Relaxed structures from a DFT study of these cases:
- the F-O pair (F off-centre on a vacant Mo site and interstitial O) in Mo (Im-3m); 108-site supercell
- F off-centre on a vacant Mo site in Mo (Im-3m); 108-site supercell
- interstitial O in Mo (Im-3m); 108-site supercell

They can include metastable forms, forms that only their symmetry keeps from distorting, and reference structures, such as a clean host or a free molecule. Many lattices were held, and may come from another functional. Learned potentials proposed many of the starting structures, and made any amorphous part.

A supercell with F in place of Mo and interstitial O (1 F, 107 Mo and 1 O atoms), relaxed in r2SCAN:
109
Lattice="0 -9.4647 -9.4647 9.4647 -9.4647 0 -9.4647 -9.4647 0" pbc="T T T"
Mo -6.311 -18.93 -9.463
Mo 3.154 -18.928 -9.463
Mo 3.152 -15.773 -9.463
Mo 3.152 -12.621 -9.463
Mo -0.054 -25.211 -9.436
Mo -0.054 -22.112 -9.436
F -2.701 -23.662 -7.887
O -0.274 -23.662 -7.887
Mo 1.755 -23.662 -7.887
Mo -4.733 -20.502 -7.887
Mo -1.591 -20.46 -7.887
Mo 1.579 -20.511 -7.887
Mo 4.736 -20.509 -7.887
Mo 1.575 -17.355 -7.887
Mo 4.732 -17.357 -7.887
Mo 7.874 -17.399 -7.887
Mo -7.886 -17.348 -7.887
Mo -4.728 -17.35 -7.887
Mo -1.574 -17.349 -7.887
Mo -4.679 -14.197 -7.887
Mo -1.565 -14.197 -7.887
Mo 1.556 -14.197 -7.887
Mo 4.623 -14.197 -7.887
Mo -1.574 -11.045 -7.887
Mo 1.575 -11.039 -7.887
Mo -0.054 -25.211 -6.338
Mo -0.054 -22.112 -6.338
Mo -3.135 -22.037 -6.262
Mo -3.159 -18.915 -6.307
Mo 0.005 -18.935 -6.306
Mo 3.154 -18.928 -6.312
Mo -6.3 -15.781 -6.303
Mo -3.147 -15.774 -6.31
Mo 0.001 -15.779 -6.305
Mo 3.152 -15.773 -6.312
Mo 6.329 -15.822 -6.262
Mo -6.3 -12.613 -6.303
Mo -3.147 -12.62 -6.31
Mo 0.001 -12.615 -6.305
Mo 3.152 -12.621 -6.312
Mo -3.159 -9.479 -6.307
Mo 0.005 -9.459 -6.306
Mo 3.154 -9.466 -6.312
Mo -1.577 -20.52 -4.746
Mo 1.561 -20.518 -4.743
Mo -4.74 -17.363 -4.722
Mo -1.574 -17.359 -4.725
Mo 1.585 -17.363 -4.721
Mo 4.746 -17.345 -4.74
Mo -7.886 -14.197 -4.736
Mo -4.728 -14.197 -4.735
Mo -1.574 -14.197 -4.735
Mo 1.575 -14.197 -4.73
Mo 4.732 -14.197 -4.728
Mo 7.874 -14.197 -4.685
Mo -4.74 -11.031 -4.722
Mo -1.574 -11.035 -4.725
Mo 1.585 -11.031 -4.721
Mo 4.746 -11.049 -4.74
Mo -1.577 -7.874 -4.746
Mo 1.561 -7.876 -4.743
Mo 0.005 -22.081 -3.161
Mo 0 -18.929 -3.155
Mo 3.15 -18.929 -3.155
Mo -3.159 -15.777 -3.17
Mo 3.154 -15.772 -3.156
Mo -6.311 -12.622 -3.154
Mo -3.159 -12.617 -3.17
Mo 3.154 -12.622 -3.156
Mo -3.157 -9.465 -3.155
Mo 0 -9.465 -3.155
Mo 3.15 -9.465 -3.155
Mo 6.308 -9.465 -3.155
Mo 0.005 -6.313 -3.161
Mo 3.154 -6.308 -3.154
Mo 0.005 -15.778 -3.149
Mo 0.005 -12.616 -3.149
Mo 6.306 -12.617 -3.14
Mo -3.159 -6.312 -3.14
Mo -1.577 -17.338 -1.564
Mo 1.561 -17.341 -1.567
Mo -4.733 -14.197 -1.582
Mo -1.591 -14.197 -1.625
Mo 1.579 -14.197 -1.573
Mo 4.736 -14.197 -1.575
Mo -1.577 -11.056 -1.564
Mo 1.561 -11.053 -1.567
Mo -7.879 -11.031 -1.588
Mo -4.719 -11.049 -1.57
Mo 4.725 -11.031 -1.588
Mo 7.891 -11.035 -1.585
Mo -4.74 -7.898 -1.588
Mo -1.574 -7.894 -1.585
Mo 1.585 -7.898 -1.588
Mo 4.746 -7.88 -1.57
Mo -1.574 -4.732 -1.575
Mo 1.575 -4.732 -1.58
Mo 0.005 -18.924 -0.003
Mo -3.135 -15.822 -0.047
Mo -3.135 -12.572 -0.047
Mo 3.164 -12.613 -0.006
Mo 0.005 -9.47 -0.003
Mo 6.306 -9.479 -0.003
Mo -3.159 -9.45 -0.003
Mo -6.3 -6.316 -0.006
Mo -3.147 -6.309 0
Mo 0.001 -6.314 -0.004
Mo -3.147 -3.155 0
Mo 0.001 -3.15 -0.004

A supercell with F in place of Mo and interstitial O (1 F, 107 Mo and 1 O atoms), relaxed in r2SCAN:
109
Lattice="0 -9.4647 -9.4647 9.4647 -9.4647 0 -9.4647 -9.4647 0" pbc="T T T"
Mo -6.312 -18.926 -9.463
Mo 3.165 -15.773 -9.461
Mo -3.158 -12.637 -9.462
Mo -0.036 -25.188 -9.434
O -1.508 -25.058 -7.887
Mo 1.573 -23.618 -7.887
F -2.743 -23.2 -7.887
Mo -4.731 -20.484 -7.887
Mo -1.546 -20.454 -7.887
Mo 1.578 -20.499 -7.887
Mo 4.726 -20.52 -7.887
Mo 7.886 -17.582 -7.887
Mo -7.892 -17.356 -7.887
Mo 4.739 -17.366 -7.887
Mo -4.741 -17.347 -7.887
Mo -1.579 -17.349 -7.887
Mo 1.582 -17.35 -7.887
Mo -4.745 -14.203 -7.887
Mo -1.583 -14.222 -7.887
Mo 1.564 -14.205 -7.887
Mo 4.644 -14.184 -7.887
Mo -1.581 -11.12 -7.887
Mo 1.576 -11.055 -7.887
Mo -0.036 -25.188 -6.341
Mo 0.002 -22.063 -6.302
Mo -6.312 -18.926 -6.312
Mo -3.159 -18.906 -6.305
Mo 0.004 -18.913 -6.306
Mo 3.151 -18.931 -6.31
Mo -6.325 -15.775 -6.308
Mo -3.161 -15.773 -6.309
Mo 0.005 -15.777 -6.307
Mo 3.165 -15.773 -6.314
Mo 6.34 -15.801 -6.269
Mo -6.308 -12.62 -6.308
Mo -3.158 -12.637 -6.313
Mo 0.006 -12.631 -6.308
Mo 3.169 -12.62 -6.31
Mo -3.167 -9.498 -6.304
Mo 0.009 -9.482 -6.303
Mo 6.35 -12.552 -6.196
Mo -1.58 -20.493 -4.722
Mo 1.563 -20.519 -4.741
Mo -4.746 -17.354 -4.725
Mo -1.579 -17.35 -4.727
Mo 1.586 -17.364 -4.72
Mo 4.746 -17.341 -4.744
Mo -7.896 -14.201 -4.742
Mo -4.74 -14.201 -4.731
Mo -1.576 -14.202 -4.738
Mo 1.587 -14.202 -4.73
Mo 4.754 -14.207 -4.734
Mo 7.907 -14.171 -4.696
Mo -4.749 -11.041 -4.725
Mo -1.579 -11.049 -4.734
Mo 1.588 -11.039 -4.721
Mo 4.734 -11.035 -4.725
Mo -1.58 -7.89 -4.734
Mo 1.562 -7.875 -4.743
Mo -3.151 -18.925 -3.151
Mo 0.006 -18.926 -3.152
Mo 3.153 -18.924 -3.151
Mo -6.311 -15.766 -3.153
Mo -3.156 -15.774 -3.166
Mo 3.154 -15.766 -3.156
Mo -6.311 -12.616 -3.155
Mo -3.159 -12.615 -3.178
Mo 0.006 -12.617 -3.167
Mo 3.154 -12.616 -3.155
Mo -3.151 -9.46 -3.158
Mo 0.006 -9.461 -3.158
Mo 3.153 -9.459 -3.159
Mo 0.003 -6.31 -3.162
Mo 0.003 -15.775 -3.148
Mo 6.306 -12.615 -3.132
Mo -3.156 -6.309 -3.144
Mo 0.006 -3.152 -3.143
Mo -1.58 -17.355 -1.576
Mo 1.562 -17.34 -1.567
Mo -4.711 -14.207 -1.576
Mo -1.558 -14.171 -1.614
Mo 1.569 -14.201 -1.568
Mo 4.724 -14.201 -1.579
Mo 1.563 -11.054 -1.569
Mo -7.877 -11.039 -1.589
Mo -4.731 -11.035 -1.585
Mo -1.58 -11.029 -1.587
Mo 4.716 -11.041 -1.585
Mo 7.886 -11.049 -1.576
Mo -4.746 -7.889 -1.585
Mo -1.579 -7.885 -1.583
Mo 1.586 -7.899 -1.59
Mo 4.746 -7.876 -1.566
Mo -1.576 -4.738 -1.571
Mo 1.587 -4.737 -1.58
Mo -3.114 -12.552 -0.114
Mo -3.125 -15.801 -0.041
Mo 3.14 -15.775 -0.001
Mo -6.296 -12.62 0
Mo 0.002 -12.598 -0.007
Mo 3.157 -12.62 -0.002
Mo 3.151 -9.466 0
Mo 6.298 -9.498 -0.005
Mo -3.159 -9.441 -0.005
Mo 0.004 -9.448 -0.004
Mo -3.161 -6.308 0
Mo 0.005 -6.312 -0.003
Mo 0.006 -3.167 -0.002
Mo 0.009 -0.017 -0.007

A supercell with F in place of Mo and interstitial O (1 F, 107 Mo and 1 O atoms), relaxed in r2SCAN:
109
Lattice="0 -9.4647 -9.4647 9.4647 -9.4647 0 -9.4647 -9.4647 0" pbc="T T T"
Mo 0.019 -25.248 -9.464
Mo 0.329 -22.093 -9.456
Mo -6.338 -18.914 -9.463
Mo 0.024 -18.922 -9.463
Mo 3.177 -18.921 -9.461
Mo -3.147 -15.782 -9.463
Mo 3.141 -15.775 -9.463
Mo -3.125 -12.622 -9.462
Mo -0.031 -12.621 -9.463
Mo 1.611 -23.677 -7.872
Mo -4.785 -20.485 -7.875
Mo -1.562 -20.511 -7.881
Mo 1.62 -20.499 -7.874
Mo 4.753 -20.503 -7.883
Mo -4.732 -17.352 -7.88
Mo -1.58 -17.363 -7.886
Mo 1.576 -17.354 -7.88
Mo 4.744 -17.35 -7.882
Mo 7.918 -17.366 -7.889
Mo -7.887 -17.348 -7.879
Mo -4.71 -14.203 -7.881
Mo -1.58 -14.204 -7.88
Mo 1.539 -14.204 -7.88
Mo 4.623 -14.2 -7.885
Mo -1.579 -11.042 -7.881
Mo 1.55 -11.04 -7.882
F -2.617 -23.733 -7.816
Mo -3.131 -22.059 -6.284
Mo 0.019 -22.085 -6.301
Mo -3.148 -18.932 -6.318
Mo -0.006 -18.931 -6.315
Mo 3.162 -18.92 -6.312
Mo -6.299 -15.778 -6.306
Mo -3.151 -15.782 -6.302
Mo -0.003 -15.783 -6.301
Mo 3.164 -15.773 -6.311
Mo 6.363 -15.805 -6.279
Mo -6.285 -12.619 -6.31
Mo -3.147 -12.621 -6.302
Mo -0.006 -12.62 -6.301
Mo 3.141 -12.621 -6.31
Mo -3.151 -9.466 -6.303
Mo 0.001 -9.47 -6.299
Mo 3.15 -9.455 -6.305
Mo -0.002 -6.312 -6.308
Mo -1.584 -20.521 -4.745
Mo 1.558 -20.518 -4.748
Mo -4.746 -17.362 -4.722
Mo -1.58 -17.357 -4.727
Mo 1.588 -17.365 -4.72
Mo 4.743 -17.345 -4.739
Mo -7.887 -14.205 -4.736
Mo -4.732 -14.204 -4.733
Mo -1.58 -14.199 -4.721
Mo 1.576 -14.204 -4.73
Mo 4.744 -14.203 -4.734
Mo 7.918 -14.195 -4.718
Mo 4.745 -11.051 -4.742
Mo -4.745 -11.031 -4.729
Mo -1.581 -11.044 -4.718
Mo 1.581 -11.033 -4.721
Mo -1.58 -7.886 -4.734
Mo 1.565 -7.876 -4.743
Mo -3.145 -18.922 -3.162
Mo -0.005 -18.921 -3.164
Mo 3.14 -18.91 -3.175
Mo -3.148 -15.767 -3.152
Mo -0.006 -15.77 -3.153
Mo 3.162 -15.772 -3.165
Mo -6.338 -12.622 -3.17
Mo -3.181 -12.618 -3.171
Mo 0.024 -12.621 -3.162
Mo 3.177 -12.623 -3.163
Mo 6.316 -12.616 -3.154
Mo 9.46 -12.615 -3.153
Mo -3.14 -9.461 -3.159
Mo 3.16 -9.46 -3.16
Mo -3.151 -6.316 -3.153
Mo 3.15 -6.314 -3.165
Mo 0.002 -9.471 -3.149
Mo 0.001 -6.321 -3.15
Mo -1.584 -17.339 -1.563
Mo 1.558 -17.337 -1.567
Mo -4.785 -14.209 -1.599
Mo -1.562 -14.203 -1.573
Mo 1.62 -14.21 -1.585
Mo 4.753 -14.201 -1.581
Mo -7.913 -11.023 -1.597
Mo -4.781 -11.025 -1.595
Mo -1.584 -11.046 -1.574
Mo 1.607 -11.041 -1.578
Mo 4.746 -11.031 -1.589
Mo 7.882 -11.036 -1.583
Mo -4.745 -7.891 -1.588
Mo -1.581 -7.901 -1.575
Mo 1.581 -7.899 -1.586
Mo 4.745 -7.877 -1.568
Mo -1.579 -4.739 -1.578
Mo 1.55 -4.738 -1.58
Mo -3.545 -12.548 -0.072
Mo -3.131 -15.8 -0.025
O -1.608 -12.587 -0.033
Mo 3.268 -12.615 -0.004
Mo 6.316 -9.466 -0.003
Mo 9.46 -9.467 -0.005
Mo -3.181 -9.449 -0.002
Mo -6.285 -6.309 0
Mo -0.006 -6.319 0.001
Mo 3.025 -3.152 -0.003

A supercell with F in place of Mo and interstitial O (1 F, 107 Mo and 1 O atoms), relaxed in r2SCAN:
109
Lattice="0 -9.4647 -9.4647 9.4647 -9.4647 0 -9.4647 -9.4647 0" pbc="T T T"
Mo -6.294 -22.082 -9.456
Mo 3.143 -22.09 -9.454
Mo 6.3 -22.08 -9.457
Mo -6.313 -18.927 -9.455
Mo -3.161 -18.924 -9.459
Mo 0.004 -18.927 -9.459
Mo 3.161 -18.936 -9.455
Mo 6.312 -18.935 -9.46
Mo -3.166 -15.773 -9.453
Mo 3.175 -15.775 -9.455
Mo 0.005 -12.61 -9.455
Mo 0.004 -15.774 -9.433
O -0.079 -25.283 -7.887
F -2.536 -23.802 -7.887
Mo 1.528 -23.648 -7.887
Mo -4.725 -20.505 -7.887
Mo -1.558 -20.509 -7.887
Mo 1.565 -20.518 -7.887
Mo 4.724 -20.508 -7.887
Mo -1.587 -17.356 -7.887
Mo 1.582 -17.355 -7.887
Mo 7.897 -17.402 -7.887
Mo -7.913 -17.337 -7.887
Mo -4.756 -17.347 -7.887
Mo 4.748 -17.349 -7.887
Mo -4.757 -14.198 -7.887
Mo -1.587 -14.195 -7.887
Mo 1.58 -14.191 -7.887
Mo 4.697 -14.203 -7.887
Mo -1.581 -11.041 -7.887
Mo 1.576 -11.03 -7.887
Mo -3.123 -22.052 -6.275
Mo -0.006 -22.075 -6.285
Mo 3.143 -22.09 -6.32
Mo -6.313 -18.927 -6.32
Mo -3.161 -18.924 -6.315
Mo 0.004 -18.927 -6.315
Mo 3.161 -18.936 -6.319
Mo -6.313 -15.771 -6.291
Mo -3.166 -15.773 -6.322
Mo 0.004 -15.774 -6.342
Mo 3.175 -15.775 -6.32
Mo -3.165 -12.615 -6.317
Mo 0.005 -12.61 -6.32
Mo 3.171 -12.618 -6.318
Mo -3.153 -9.471 -6.315
Mo 0.002 -9.475 -6.283
Mo 6.334 -15.804 -6.228
Mo -0.002 -6.292 -5.958
Mo -1.587 -17.359 -4.755
Mo -1.585 -14.193 -4.769
Mo 1.585 -14.194 -4.759
Mo -1.588 -20.512 -4.735
Mo 1.561 -20.517 -4.744
Mo -4.746 -17.364 -4.73
Mo 1.587 -17.367 -4.75
Mo 4.742 -17.35 -4.738
Mo -7.878 -14.182 -4.682
Mo -4.74 -14.195 -4.738
Mo 4.742 -14.193 -4.728
Mo 4.747 -11.055 -4.745
Mo -4.749 -11.036 -4.722
Mo -1.586 -11.041 -4.735
Mo 1.588 -11.033 -4.726
Mo -1.594 -7.897 -4.689
Mo 1.578 -7.889 -4.696
Mo 7.895 -14.179 -4.648
Mo 0.009 -15.781 -3.283
Mo 0.003 -18.937 -3.177
Mo -3.159 -15.778 -3.193
Mo 3.165 -15.768 -3.176
Mo -3.159 -12.615 -3.177
Mo 0.007 -12.612 -3.19
Mo 3.166 -12.615 -3.162
Mo -6.303 -9.471 -3.16
Mo 3.162 -9.471 -3.15
Mo 6.31 -9.474 -3.163
Mo -6.298 -12.615 -3.148
Mo 6.306 -12.615 -3.132
Mo -3.155 -9.474 -3.146
Mo 0.003 -9.473 -3.133
Mo -3.159 -6.313 -3.117
Mo 3.165 -6.303 -3.133
Mo 0.007 -3.147 -3.12
Mo 0.009 -6.317 -3.027
Mo -1.57 -14.179 -1.662
Mo -1.594 -17.362 -1.62
Mo 1.578 -17.353 -1.614
Mo -4.723 -14.193 -1.582
Mo 1.587 -14.182 -1.628
Mo 4.725 -14.195 -1.572
Mo -4.717 -11.055 -1.565
Mo 1.561 -11.053 -1.566
Mo -7.877 -11.033 -1.584
Mo -1.588 -11.047 -1.575
Mo 4.715 -11.036 -1.588
Mo 7.879 -11.041 -1.575
Mo -4.746 -7.899 -1.58
Mo -1.587 -7.894 -1.554
Mo 1.587 -7.903 -1.56
Mo 4.742 -7.885 -1.572
Mo 1.585 -4.729 -1.551
Mo -1.585 -4.728 -1.541
Mo -0.002 -15.757 -0.352
Mo -3.131 -15.804 -0.082
Mo 0.002 -18.94 -0.027
Mo 3.152 -15.771 -0.019
Mo -3.123 -12.587 -0.034
Mo -0.006 -12.611 -0.025
